Relaxed surfaces of ScTi2N2 (R-3m)

Miller indices refer to the conventional cell with roughly a = 3.1 Å, c = 21.7 Å. A slab's termination, or an adsorbate's site, needn't be the most stable one. Unless it was free, the lattice is the bulk crystal's, which may come from another functional.

A (01-15) slab (12 N, 6 Sc and 12 Ti atoms), relaxed in r2SCAN:
30
Lattice="3.0653 0 0 1.5327 8.5901 0 0 0 26.7737" pbc="T T F"
N 3.065 4.774 7.601
Sc 1.533 3.134 7.717
Ti 1.533 6.062 7.653
N 3.065 1.512 7.761
Ti 1.533 0.183 8.021
Ti 3.065 4.778 9.778
N 1.533 3.363 9.889
N 1.533 0.139 10.032
Sc 3.065 1.787 10.003
Ti 1.533 7.301 10.192
Ti 1.533 3.413 12.013
Sc 1.533 0.381 12.244
N 3.065 2.004 12.202
N 1.533 7.354 12.304
Ti 3.065 5.961 12.491
Ti 3.065 2.034 14.283
N 1.533 0.641 14.47
Sc 1.533 7.614 14.529
N 3.065 5.991 14.572
Ti 1.533 4.582 14.76
Ti 1.533 0.694 16.582
N 1.533 7.856 16.742
Sc 3.065 6.209 16.771
N 1.533 4.633 16.885
Ti 3.065 3.217 16.996
Ti 1.533 7.812 18.753
N 3.065 6.483 19.013
Ti 1.533 1.933 19.121
Sc 1.533 4.862 19.057
N 3.065 3.222 19.172

A (01-18) slab (12 N, 6 Sc and 12 Ti atoms), relaxed in r2SCAN:
30
Lattice="3.0653 0 0 0 10.2141 0 0 0 25.3312" pbc="T T F"
Ti 0 3.556 7.606
N 1.533 4.888 7.577
Sc 0 6.528 7.891
N 1.533 8.159 8.122
Ti 0 9.43 8.42
Ti 1.533 1.672 9.433
N 0 3.094 9.51
Sc 1.533 4.723 9.842
N 0 6.287 10.055
Ti 1.533 7.696 10.252
Ti 0 10.026 11.246
N 1.533 1.265 11.402
Sc 0 2.869 11.731
N 1.533 4.453 12.032
Ti 0 5.864 12.15
Ti 1.533 8.22 13.181
N 0 9.631 13.299
Sc 1.533 1.001 13.6
N 0 2.604 13.929
Ti 1.533 4.057 14.085
Ti 0 6.388 15.079
N 1.533 7.796 15.276
Sc 0 9.361 15.489
N 1.533 0.775 15.821
Ti 0 2.197 15.898
Ti 1.533 4.653 16.911
N 0 5.924 17.21
Sc 1.533 7.556 17.44
Ti 1.533 0.313 17.725
N 0 9.195 17.754

A (0 1 -1 11) slab (14 N, 7 Sc and 14 Ti atoms), relaxed in r2SCAN:
35
Lattice="3.0653 0 0 1.5327 12.2049 0 0 0 26.3027" pbc="T T F"
Ti 3.065 3.025 7.599
N 1.533 4.33 7.793
Sc 3.065 5.883 8.369
N 1.533 7.443 8.854
Ti 1.533 0.828 9.085
Ti 3.065 8.646 9.348
N 3.065 2.181 9.389
Sc 1.533 3.762 9.99
N 3.065 5.278 10.461
Ti 1.533 10.904 10.721
Ti 1.533 6.634 10.877
N 1.533 0.078 10.978
Sc 3.065 1.625 11.561
N 1.533 3.145 12.109
Ti 3.065 8.781 12.232
Ti 3.065 4.519 12.449
N 1.533 10.182 12.602
Sc 3.065 11.707 13.151
N 3.065 1.027 13.701
Ti 1.533 6.689 13.854
Ti 1.533 2.428 14.07
N 3.065 8.063 14.194
Sc 1.533 9.584 14.742
N 3.065 11.131 15.325
Ti 3.065 4.575 15.426
Ti 3.065 0.305 15.582
N 1.533 5.93 15.841
Sc 3.065 7.447 16.313
N 1.533 9.028 16.914
Ti 1.533 2.563 16.955
Ti 3.065 10.381 17.218
N 3.065 3.765 17.449
Sc 1.533 5.325 17.934
N 3.065 6.879 18.509
Ti 1.533 8.184 18.704
